Relaxed structures: In0.1875Ga0.8125As0.0625Sb0.9375/In0.4375Al0.5625As0.5625Sb0.4375 on GaSb(001)

Each layer is strained to the substrate's lattice, and an alloy is one quasirandom cell.

A superlattice of the two layers (Al15As15Ga20In13Sb33), relaxed in r2SCAN:
96
Lattice="8.6394 0 0 0 8.6394 0 0 0 36.5688" pbc="T T T"
In 8.632 0.062 0.742
Ga 4.331 4.321 0.727
Ga 8.618 4.258 0.813
Ga 4.324 8.629 0.754
Sb 2.188 4.303 2.276
Sb 6.441 4.318 2.318
Sb 2.242 8.633 2.396
Sb 6.394 8.626 2.391
Ga 2.212 2.201 3.866
Ga 6.423 2.178 3.872
Ga 2.192 6.415 3.883
Ga 6.447 6.447 3.886
Sb 0.002 2.248 5.324
Sb 8.63 6.368 5.376
Sb 4.313 2.175 5.464
Sb 4.33 6.447 5.478
In 0.032 0.01 6.96
Ga 4.303 0.004 6.974
Ga 4.398 4.296 7.037
Ga 8.569 4.283 7.017
As 6.473 4.232 8.423
Sb 6.398 0.091 8.543
Sb 2.176 4.317 8.521
Sb 2.253 8.635 8.638
Ga 6.447 2.3 10.002
In 6.449 6.352 10.013
Ga 2.195 2.199 10.108
Ga 2.202 6.437 10.117
Sb 8.617 2.267 11.544
Sb 0.069 6.387 11.635
Sb 4.343 2.217 11.656
Sb 4.265 6.453 11.754
Ga 4.327 0.041 13.208
In 8.628 0.032 13.216
Ga 0.023 4.303 13.223
Ga 4.308 4.306 13.281
Sb 2.255 0.026 14.847
Sb 2.148 4.299 14.806
Sb 6.5 4.315 14.766
Sb 6.382 0.012 14.857
Ga 6.451 6.45 16.329
Ga 2.193 6.463 16.341
Ga 2.181 2.181 16.381
Ga 6.468 2.195 16.358
Sb 8.632 6.533 17.827
Sb 0.001 2.119 17.885
Sb 4.328 2.234 17.92
Sb 4.334 6.421 17.917
Al 4.349 0.013 19.354
Al 8.617 8.622 19.442
Al 4.327 4.32 19.58
In 8.635 4.351 19.589
Sb 2.205 8.562 20.902
Sb 6.44 0.015 20.986
As 6.355 4.302 21.027
As 2.289 4.387 20.999
Al 2.339 6.386 22.437
Al 6.337 6.362 22.402
In 2.221 2.218 22.53
Al 6.427 2.275 22.481
Sb 0.001 6.436 23.74
As 8.511 2.223 23.82
As 4.359 6.436 23.922
As 4.464 2.193 24.013
Al 4.443 8.62 25.246
In 8.494 0.077 25.338
Al 4.362 4.329 25.363
In 8.608 4.263 25.471
Sb 2.272 0.036 26.75
As 2.302 4.279 26.763
As 6.338 4.391 26.871
As 6.32 8.57 26.857
Al 6.391 6.472 28.227
In 2.219 6.383 28.336
In 6.336 2.171 28.365
In 2.322 2.253 28.442
Sb 8.507 6.506 29.833
Sb 8.629 2.132 29.97
Sb 4.44 6.447 30.015
As 4.352 2.223 30.117
Al 4.352 0.109 31.392
Al 8.592 8.596 31.452
Al 4.363 4.244 31.568
In 8.573 4.366 31.647
As 2.293 4.389 32.945
Sb 2.179 8.553 32.901
Sb 6.446 0.031 33.035
As 6.32 4.282 33.112
Al 2.326 6.362 34.417
Al 6.316 6.376 34.445
In 2.182 2.237 34.488
Al 6.438 2.258 34.562
Sb 0.007 6.351 35.773
As 8.547 2.294 35.893
As 4.315 6.462 35.923
As 4.393 2.16 35.991
